Relaxed surfaces of Mg3PN (Pm-3m)

Miller indices refer to the conventional cell with roughly a = 4.2 Å. A slab's termination, or an adsorbate's site, needn't be the most stable one. Unless it was free, the lattice is the bulk crystal's, which may come from another functional.

A (110) slab (30 Mg, 10 N and 10 P atoms), relaxed in r2SCAN with the first 26 atoms held:
50
Lattice="5.8714 0 0 0 8.3035 0 0 0 28.9986" pbc="T T F"
Mg 0 0 11.564
P 2.936 0 11.564
N 0 2.076 11.564
Mg 0 4.152 11.564
P 2.936 4.152 11.564
N 0 6.228 11.564
Mg 1.468 2.076 13.031
Mg 4.404 2.076 13.031
Mg 1.468 6.228 13.031
Mg 4.404 6.228 13.031
P 0 0 14.499
Mg 2.936 0 14.499
N 2.936 2.076 14.499
P 0 4.152 14.499
Mg 2.936 4.152 14.499
N 2.936 6.228 14.499
Mg 1.468 2.076 15.967
Mg 4.404 2.076 15.967
Mg 1.468 6.228 15.967
Mg 4.404 6.228 15.967
Mg 0 0 17.435
P 2.936 0 17.435
N 0 2.076 17.435
Mg 0 4.152 17.435
P 2.936 4.152 17.435
N 0 6.228 17.435
Mg 4.804 2.076 7.659
Mg 1.067 6.228 7.659
P 0 0 8.557
Mg 2.936 0 8.643
N 3.052 2.076 8.643
P 0 4.152 8.557
Mg 2.936 4.152 8.643
N 2.819 6.228 8.643
Mg 1.258 2.076 9.771
Mg 4.614 6.228 9.771
Mg 4.142 2.076 10.367
Mg 1.73 6.228 10.367
Mg 4.142 2.076 18.631
Mg 1.73 6.228 18.631
Mg 1.258 2.076 19.227
Mg 4.614 6.228 19.227
P 0 0 20.442
Mg 2.936 0 20.356
N 3.052 2.076 20.355
P 0 4.152 20.442
Mg 2.936 4.152 20.356
N 2.819 6.228 20.355
Mg 4.804 2.076 21.34
Mg 1.067 6.228 21.34

A (110) slab (15 Mg, 5 N and 5 P atoms), relaxed in r2SCAN with the first 10 atoms held:
25
Lattice="4.1517 0 0 0 5.8714 0 0 0 27.5307" pbc="T T F"
P 0 0 11.564
Mg 0 2.936 11.564
N 2.076 2.936 11.564
Mg 2.076 1.468 13.031
Mg 2.076 4.404 13.031
Mg 0 0 14.499
N 2.076 0 14.499
P 0 2.936 14.499
Mg 2.076 1.468 15.967
Mg 2.076 4.404 15.967
Mg 2.076 1.462 7.15
Mg 2.076 4.409 7.15
P 0 2.936 8.461
N 2.076 0 8.647
Mg 0 0 8.789
Mg 2.076 1.457 10.135
Mg 2.076 4.414 10.135
P 0 0 17.277
N 2.076 2.936 17.409
Mg 0 2.936 17.51
Mg 2.076 1.487 18.985
Mg 2.076 4.384 18.985
P 0 2.936 20.204
N 2.076 0 20.371
Mg 0 0 20.72

A (100) slab (12 Mg, 4 N and 4 P atoms), relaxed in r2SCAN with the first 10 atoms held:
20
Lattice="4.1517 0 0 0 4.1517 0 0 0 28.8511" pbc="T T F"
P 0 0 11.312
Mg 2.076 2.076 11.312
Mg 2.076 0 13.388
Mg 0 2.076 13.388
N 2.076 2.076 13.388
P 0 0 15.463
Mg 2.076 2.076 15.463
Mg 2.076 0 17.539
Mg 0 2.076 17.539
N 2.076 2.076 17.539
Mg 2.076 2.076 7.087
P 0 0 7.237
Mg 2.076 0 9.143
Mg 0 2.076 9.143
N 2.076 2.076 9.231
Mg 2.076 2.076 19.619
P 0 0 19.731
Mg 2.076 0 21.666
Mg 0 2.076 21.666
N 2.076 2.076 21.75

A (310) slab (48 Mg, 16 N and 16 P atoms), relaxed in r2SCAN with the first 36 atoms held:
80
Lattice="8.3035 0 0 0 13.1289 0 0 0 24.8232" pbc="T T F"
Mg 0 3.939 10.442
N 2.076 3.939 10.442
Mg 4.152 3.939 10.442
N 6.228 3.939 10.442
P 0 10.503 10.442
P 4.152 10.503 10.442
Mg 2.076 1.969 11.099
Mg 6.228 1.969 11.099
Mg 2.076 8.534 11.099
Mg 6.228 8.534 11.099
Mg 0 0 11.755
N 2.076 0 11.755
Mg 4.152 0 11.755
N 6.228 0 11.755
P 0 6.564 11.755
P 4.152 6.564 11.755
Mg 2.076 4.595 12.412
Mg 6.228 4.595 12.412
Mg 2.076 11.16 12.412
Mg 6.228 11.16 12.412
P 0 2.626 13.068
P 4.152 2.626 13.068
Mg 0 9.19 13.068
N 2.076 9.19 13.068
Mg 4.152 9.19 13.068
N 6.228 9.19 13.068
Mg 2.076 0.656 13.724
Mg 6.228 0.656 13.724
Mg 2.076 7.221 13.724
Mg 6.228 7.221 13.724
Mg 0 5.252 14.381
N 2.076 5.252 14.381
Mg 4.152 5.252 14.381
N 6.228 5.252 14.381
P 0 11.816 14.381
P 4.152 11.816 14.381
Mg 2.076 6.477 7.329
Mg 2.076 0.698 7.64
N 6.228 11.635 7.842
N 2.076 11.811 7.809
Mg 4.251 11.979 7.822
Mg 8.204 11.979 7.822
P 0.039 5.172 7.934
P 4.113 5.172 7.934
Mg 6.228 3.211 8.415
Mg 2.076 3.617 8.432
Mg 2.076 9.916 8.626
Mg 6.228 9.856 8.678
N 2.076 7.887 8.94
P 0.03 1.332 9.034
P 4.121 1.332 9.034
Mg 4.201 7.623 9.09
Mg 8.254 7.623 9.09
N 6.228 7.912 9.154
Mg 6.228 5.829 9.429
Mg 6.228 12.627 9.659
Mg 2.076 12.347 9.879
Mg 2.076 5.932 9.98
Mg 6.228 3.258 14.843
Mg 6.228 9.972 14.945
Mg 2.076 9.692 15.165
Mg 2.076 3.362 15.394
N 2.076 1.278 15.669
Mg 0.049 1.568 15.733
Mg 4.103 1.568 15.733
P 4.182 7.858 15.789
P 8.273 7.858 15.789
N 6.228 1.303 15.883
Mg 2.076 12.463 16.145
Mg 6.228 12.403 16.197
Mg 6.228 5.573 16.391
Mg 2.076 5.979 16.408
P 4.191 4.019 16.889
P 8.264 4.019 16.889
Mg 0.099 10.34 17.001
Mg 4.052 10.34 17.001
N 6.228 10.508 17.014
N 2.076 10.684 16.981
Mg 6.228 8.492 17.183
Mg 6.228 2.713 17.494

A (210) slab (36 Mg, 12 N and 12 P atoms), relaxed in r2SCAN with the first 24 atoms held:
60
Lattice="8.3035 0 0 0 9.2836 0 0 0 25.4603" pbc="T T F"
Mg 2.076 2.785 10.873
Mg 6.228 2.785 10.873
P 0 7.427 10.873
P 4.152 7.427 10.873
Mg 0 0.928 11.802
N 2.076 0.928 11.802
Mg 4.152 0.928 11.802
N 6.228 0.928 11.802
Mg 2.076 5.57 11.802
Mg 6.228 5.57 11.802
P 0 3.713 12.73
P 4.152 3.713 12.73
Mg 2.076 8.355 12.73
Mg 6.228 8.355 12.73
Mg 2.076 1.857 13.658
Mg 6.228 1.857 13.658
Mg 0 6.498 13.658
N 2.076 6.498 13.658
Mg 4.152 6.498 13.658
N 6.228 6.498 13.658
P 0 0 14.587
P 4.152 0 14.587
Mg 2.076 4.642 14.587
Mg 6.228 4.642 14.587
P 8.301 5.357 7.335
Mg 8.168 7.963 7.511
Mg 1.984 0.998 7.589
Mg 6.52 3.529 8.09
Mg 1.819 3.779 8.138
N 6.223 8.233 8.097
N 2.078 8.378 8.068
Mg 4.25 8.568 8.125
P 4.046 2.244 8.458
Mg 1.846 6.525 8.939
Mg 6.38 6.449 8.969
P 0.064 1.897 9.116
Mg 6.542 9.255 9.802
N 6.181 4.609 9.933
Mg 4.136 4.607 10.015
N 2.101 4.698 9.961
Mg 8.297 4.669 9.997
Mg 1.891 9.073 10.039
Mg 8.288 2.82 15.446
Mg 6.043 7.637 15.421
N 6.253 2.729 15.499
N 2.029 2.818 15.528
Mg 4.145 2.758 15.464
Mg 2.39 7.456 15.658
P 4.216 5.53 16.345
Mg 5.997 0.902 16.522
Mg 2.228 0.978 16.491
P 8.197 5.183 17.002
Mg 5.971 3.648 17.323
Mg 0.099 8.142 17.335
Mg 2.369 3.897 17.37
N 6.23 8.332 17.393
N 2.071 8.478 17.363
Mg 6.136 6.428 17.871
Mg 4.016 8.747 17.949
P 4.149 2.07 18.126
